Computed properties of Hf5ZrP2As2 (Amm2)

This crystal was derived from Hf3PN (Cmcm; itself a constructed crystal) by replacing N by As, then replacing 16.7% of the Hf by Zr in an ordered pattern.

How was it computed?
The geometry is from r2SCAN (our DFT code, 500 eV cutoff) under symmetry constraints. Values from the hybrid HSE06 (our DFT code) and PBEsol (our DFT code) follow a separate relaxation.

Computing times, on virtual CPUs of a shared AMD EPYC server
Method | k-points | One run
r2SCAN (our DFT code) | 9×9×4 | 4.1 min on 1 CPU
r2SCAN (VASP) | 9×9×4 | not given
PBEsol (our DFT code) | 9×9×4 | 2.6 min on 1 CPU
r2SCAN+D3(BJ)+SOC (our DFT code) | 9×9×4 | 2.8 min on 6 CPUs
MS0 (VASP) | 9×9×4 | not given
HISS (our DFT code) | 9×9×4 | 1.9 min on 16 CPUs
HSE06 (our DFT code) | 9×9×4 | 1.9 min on 16 CPUs
One run is the wall time to compute the 10-atom cell from scratch, at fixed geometry with those k-points, plus any analysis of its bands, orbitals and charges, which differs between methods.

The formation energy's elemental references include orthorhombic P. HSE06 tends to make a metal's bands too wide and its moments too large, so a GGA is often nearer to measurement. The density of states is a broadened average over interpolated bands, and can be 20% or more from the value at the Fermi level itself.

Where are the atoms?
The crystal is orthorhombic (Amm2). Its primitive cell in POSCAR format:
Hf5ZrP2As2
1.0
1.7779 -6.0881 0
1.7779 6.0881 0
0 0 9.0331
As P Zr Hf
2 2 1 5
Direct
0.9998 0.0002 0.9977
0.9998 0.0002 0.5023
0.2566 0.7434 0.25
0.742 0.258 0.75
0.913 0.087 0.25
0.0898 0.9102 0.75
0.6537 0.3463 0.0679
0.3457 0.6543 0.9308
0.3457 0.6543 0.5692
0.6537 0.3463 0.4321

What is known of its stability?
At 0 K, the machine-learned potential PET-OMat-S finds no imaginary vibration in a supercell of 80 atoms. Its r2SCAN energy of mixing from Hf3PAs and Zr3PAs in the Cmcm structure is +7 meV/atom.

What does the calculation predict?
Property | Method and value
Formation energy (eV/atom) | r2SCAN gives −0.940, HSE06 gives −0.956, PBEsol gives −0.891
Volume per atom (Å³) | r2SCAN gives 19.55, HSE06 gives 19.50, PBEsol gives 19.08
Density of states within 0.4 eV of E_F (states/eV per atom) | r2SCAN gives 0.49, HSE06 gives 0.36, PBEsol gives 0.56

It has no band gap in r2SCAN, and the states at the Fermi level are mainly Hf d. It has none in HISS or HSE06 either.